Relaxed surfaces of Zr23N28O4 (C2/m)

Miller indices refer to the conventional cell with roughly a = 12.9 Å, b = 12.9 Å, c = 9.1 Å, beta = 90.1°. A slab's termination, or an adsorbate's site, needn't be the most stable one. Unless it was free, the lattice is the bulk crystal's, which may come from another functional.

A (110) slab (56 N, 8 O and 46 Zr atoms), relaxed in r2SCAN with the first 57 atoms held:
110
Lattice="9.0823 0 0 0.0903 9.136 0 0 0 33.3844" pbc="T T F"
Zr 3.553 1.125 12.088
Zr 8.01 5.599 12.091
N 2.387 4.656 13.138
N 4.494 6.747 13.102
N 6.661 0.058 13.171
O 9.02 2.447 13.16
Zr 4.586 4.568 13.23
Zr 2.326 6.987 13.15
Zr 6.847 2.149 13.309
N 6.786 4.48 13.321
O 0.153 6.689 13.299
N 2.511 9.078 13.288
N 4.678 2.389 13.357
Zr 1.163 3.537 14.368
Zr 5.62 8.011 14.371
Zr 2.236 0.111 15.377
N 4.627 4.559 15.45
N 2.21 7.02 15.378
Zr 4.541 2.35 15.545
N 6.778 2.391 15.48
Zr 6.839 4.621 15.499
Zr 9.099 6.946 15.453
N 4.404 0.163 15.616
N 2.305 2.287 15.586
N 9.041 4.741 15.588
N 6.935 6.848 15.552
O 0.153 9.103 15.677
Zr 3.395 5.781 16.635
Zr 7.92 1.192 16.749
N 2.296 0.158 17.708
N 6.883 4.708 17.724
N 9.041 6.844 17.659
Zr 4.496 0.069 17.797
Zr 2.243 2.338 17.816
N 4.455 2.289 17.755
Zr 9.082 4.637 17.797
Zr 6.839 6.935 17.778
N 4.627 6.985 17.839
N 0.042 2.429 17.935
N 2.199 4.565 17.87
N 6.786 9.115 17.886
Zr 1.163 8.081 18.845
Zr 5.687 3.492 18.959
O 8.93 0.17 19.917
N 2.147 2.425 20.042
N 9.124 4.532 20.006
Zr 4.541 6.923 20.049
N 6.778 6.987 20.008
N 4.678 9.11 19.978
Zr 9.066 2.327 20.141
Zr 2.243 4.652 20.095
N 4.455 4.714 20.144
N 2.305 6.882 20.114
Zr 6.756 0.026 20.217
N 6.873 2.254 20.216
Zr 3.463 1.262 21.223
Zr 7.92 5.736 21.226
N 2.185 0.014 8.486
N 9.118 6.897 8.509
N 4.478 2.138 8.688
N 6.962 4.625 8.661
N 6.92 8.908 8.713
Zr 9.134 9.11 8.688
Zr 4.719 0.007 8.755
Zr 2.404 2.119 8.803
N 0.188 2.245 8.824
Zr 9.076 4.368 8.79
N 2.098 4.629 8.807
Zr 7 6.709 8.768
Zr 2.315 6.828 8.846
N 4.517 7.029 8.788
Zr 5.768 3.339 9.754
O 8.918 0.116 10.663
N 4.798 9.017 10.818
N 2.248 2.256 10.897
N 0.094 4.361 10.87
N 2.481 6.665 10.885
Zr 4.667 6.748 10.913
N 6.889 6.847 10.864
Zr 0.043 2.192 11.037
Zr 2.378 4.487 10.954
N 4.563 4.553 11.033
N 6.947 2.121 11.118
Zr 6.927 9.058 11.107
N 2.264 4.793 22.247
Zr 2.183 7.126 22.237
N 2.144 0.143 22.298
O 8.969 2.668 22.271
N 4.317 6.856 22.339
N 6.835 0.308 22.352
Zr 6.805 2.402 22.359
Zr 4.425 4.669 22.394
O 9.126 6.837 22.439
N 4.572 2.499 22.48
N 6.708 4.626 22.461
Zr 1.11 3.669 23.586
Zr 6.783 0.092 24.347
Zr 1.865 0.311 24.298
Zr 4.477 7.088 24.37
N 2.264 7.329 24.397
Zr 4.413 2.256 24.541
N 6.603 2.424 24.512
Zr 6.804 4.66 24.536
N 4.708 4.914 24.508
Zr 9.008 6.883 24.489
N 2.296 2.34 24.613
N 6.876 7.041 24.642
N 4.579 0.177 24.683
N 8.954 4.868 24.73
O 9.026 9.044 24.754

A (001) slab (56 N, 8 O and 46 Zr atoms), relaxed in r2SCAN with the first 57 atoms held:
110
Lattice="9.1364 0 0 -0.1362 9.1354 0 0 0 33.1628" pbc="T T F"
Zr 1.16 1.177 11.912
Zr 5.678 5.764 12.07
N 8.966 9.101 13.021
N 4.679 0.115 13.103
N 6.769 2.274 13.137
N 0.045 4.68 13.103
N 2.173 6.802 13.137
Zr 7.01 0.102 13.187
Zr 4.538 2.292 13.176
N 4.45 4.517 13.242
Zr 2.224 4.572 13.176
Zr -0.003 7.01 13.187
N 2.31 2.345 13.251
N 6.905 7.009 13.281
Zr 7.956 3.532 14.304
Zr 3.413 8.008 14.304
Zr 2.191 2.223 15.412
N 4.396 2.359 15.378
N 2.293 4.43 15.378
Zr 4.5 4.568 15.443
O 8.968 6.689 15.355
O 6.554 9.067 15.355
O 2.446 0.069 15.53
O 0.032 2.447 15.53
N 6.707 4.705 15.507
N 4.604 6.777 15.507
Zr 6.81 6.912 15.473
Zr 5.588 1.127 16.581
Zr 1.044 5.604 16.581
N 2.095 2.127 17.604
N 4.55 4.618 17.643
N 6.69 6.791 17.634
Zr 9.003 2.125 17.698
N 6.827 2.334 17.748
Zr 6.776 4.564 17.709
Zr 4.462 6.843 17.709
N 2.232 6.861 17.748
Zr 1.991 9.034 17.698
N 8.955 4.455 17.782
N 4.321 9.021 17.782
N 0.034 0.034 17.864
Zr 3.322 3.372 18.815
Zr 7.84 7.958 18.973
N 8.93 2.342 19.868
N 6.804 4.48 19.92
N 4.378 6.87 19.92
N 2.209 8.964 19.868
N 4.532 2.174 20.047
Zr 6.742 2.27 19.983
Zr 9.023 4.522 19.983
N 2.106 4.564 20.047
Zr 2.169 6.775 19.983
Zr 4.387 9.09 19.983
N 6.702 0.081 20.098
N -0.019 6.702 20.098
Zr 1.07 1.086 20.994
Zr 5.589 5.673 21.152
N 2.349 2.261 8.533
N 4.603 4.552 8.504
N 0.153 0.132 8.635
N 6.712 6.782 8.636
N 4.449 0.033 8.74
Zr 2.244 0.074 8.732
Zr 9.053 2.254 8.723
Zr 6.733 4.696 8.744
Zr 4.591 6.967 8.73
Zr 4.56 2.301 8.808
N 6.845 2.502 8.768
N 0.108 4.385 8.753
Zr 2.272 4.558 8.842
N 2.461 6.765 8.774
Zr 7.922 8.04 9.739
N 9.024 2.388 10.776
N 6.859 4.567 10.841
N 4.479 6.949 10.822
N 2.264 9.075 10.784
N 4.724 2.139 10.853
Zr 6.878 2.313 10.928
N 2.088 4.741 10.887
Zr 9.058 4.68 10.911
Zr 2.211 6.907 10.901
Zr 4.545 9.124 10.949
N 6.83 0.103 11.033
N 0.01 6.826 11.017
N 8.88 9.065 22.101
N 6.611 2.132 22.162
Zr 2.257 4.512 22.224
N 2.11 6.719 22.186
N 4.46 9.121 22.183
N 6.854 6.868 22.306
Zr -0.019 7.036 22.306
Zr 6.735 9.121 22.315
Zr 4.455 2.116 22.353
N 2.183 2.257 22.354
N 4.41 4.416 22.35
N 0.038 4.581 22.605
Zr 7.702 3.202 23.502
Zr 3.353 7.913 23.487
O 6.73 8.831 24.296
Zr 2.15 2.006 24.393
N 4.157 2.406 24.393
N 2.334 4.517 24.442
Zr 4.551 4.494 24.43
O 8.864 6.751 24.433
Zr 6.644 6.854 24.388
O 2.339 0.014 24.515
N 4.592 6.644 24.53
N 6.754 4.595 24.574
Zr 0.444 4.889 24.721
O 0.111 2.804 24.836

A (11-1) slab (56 N, 8 O and 46 Zr atoms), relaxed in r2SCAN with the first 43 atoms held:
110
Lattice="9.1364 0 0 -0.2259 12.8169 0 0 0 28.1482" pbc="T T F"
Zr 0.044 3.273 12.381
N 6.951 3.338 12.449
N 6.737 9.651 12.44
N 2.243 0.036 12.482
Zr 5.725 1.602 12.476
N 2.219 3.09 12.494
Zr 3.459 4.768 12.462
O 6.601 6.26 12.454
O 2.356 6.481 12.48
Zr 5.498 7.973 12.472
N 2.006 9.403 12.485
Zr 3.232 11.139 12.457
N 6.714 12.704 12.452
Zr -0.203 12.779 12.467
Zr 8.913 9.468 12.553
N 8.84 11.159 13.93
N 0.091 1.569 13.973
Zr 2.27 1.544 14.101
O 9.015 4.582 14.139
Zr 6.856 4.823 14.064
Zr 2.037 7.897 14.131
Zr 6.652 11.189 14.063
N 4.497 1.552 14.186
N 4.651 4.752 14.184
N 4.368 7.947 14.199
N -0.056 8.111 14.152
N 4.442 11.167 14.175
Zr 8.003 1.609 15.634
Zr 0.98 11.07 15.615
N 2.357 0.026 15.732
Zr 4.547 3.147 15.703
N 6.754 3.29 15.652
N 6.737 6.269 15.675
N 2.278 6.399 15.705
Zr 4.509 6.359 15.69
N 2.255 9.385 15.712
Zr 4.434 9.556 15.703
N 6.612 9.726 15.695
N 6.589 12.712 15.702
Zr 4.359 12.752 15.717
N 2.339 3.004 15.755
Zr 1.091 4.685 15.773
Zr 7.887 8.041 15.792
N -0.096 7.843 7.612
N 4.74 11.231 7.679
O 8.916 11.426 7.708
N 4.226 1.716 7.822
Zr 1.913 7.851 7.814
N 4.089 7.936 7.826
Zr 6.832 11.239 7.765
Zr 2.16 1.774 7.885
N 0.284 2.795 7.994
Zr 4.323 9.616 8.969
Zr 4.365 12.783 8.957
Zr 0.988 4.498 9.149
N 6.632 12.728 9.148
N 2.251 0.176 9.171
Zr 7.876 8.015 9.165
N 2.09 9.418 9.213
N 6.655 9.799 9.164
Zr 8.088 1.813 9.258
N 2.154 6.396 9.255
Zr 4.536 6.569 9.33
Zr 0.902 11.189 9.277
Zr 4.677 3.026 9.403
N 2.495 3.129 9.436
N 6.614 6.431 9.38
N 6.723 3.218 9.463
N 4.581 4.811 10.738
Zr 6.917 4.881 10.707
N 4.384 11.228 10.726
N 4.522 1.522 10.803
N 9.044 4.631 10.809
N 4.293 8.043 10.766
Zr 6.573 11.213 10.834
Zr 2.342 1.52 10.936
Zr 2.05 7.89 10.886
O -0.04 8.143 10.897
N 0.124 1.591 11.029
N 8.846 11.184 10.994
N 4.401 1.562 17.227
N 4.654 4.723 17.231
Zr 6.778 4.669 17.241
N 8.854 11.049 17.221
N 4.56 11.179 17.207
Zr 6.734 11.179 17.246
O 0.031 1.665 17.295
N 4.519 7.98 17.302
Zr 2.195 1.448 17.365
N 9.005 4.722 17.532
Zr 2.445 8.031 17.67
N 8.668 7.97 17.803
Zr 6.349 8.031 18.393
Zr -0.025 9.827 18.724
O 2.019 12.686 18.692
N 2.121 3.003 18.814
N 6.931 3.031 18.883
Zr 0.017 3.13 18.93
Zr 3.327 4.638 18.934
N 2.094 6.381 18.942
N 2.113 9.677 18.921
Zr 3.438 11.444 18.919
Zr 0.05 6.139 19.047
N 6.96 9.852 19.026
Zr 5.072 1.947 19.141
N 6.759 6.14 19.161
O 4.926 0.061 19.797
N 4.677 3.755 20.248
Zr 6.648 4.503 20.346
N 8.788 4.558 20.364
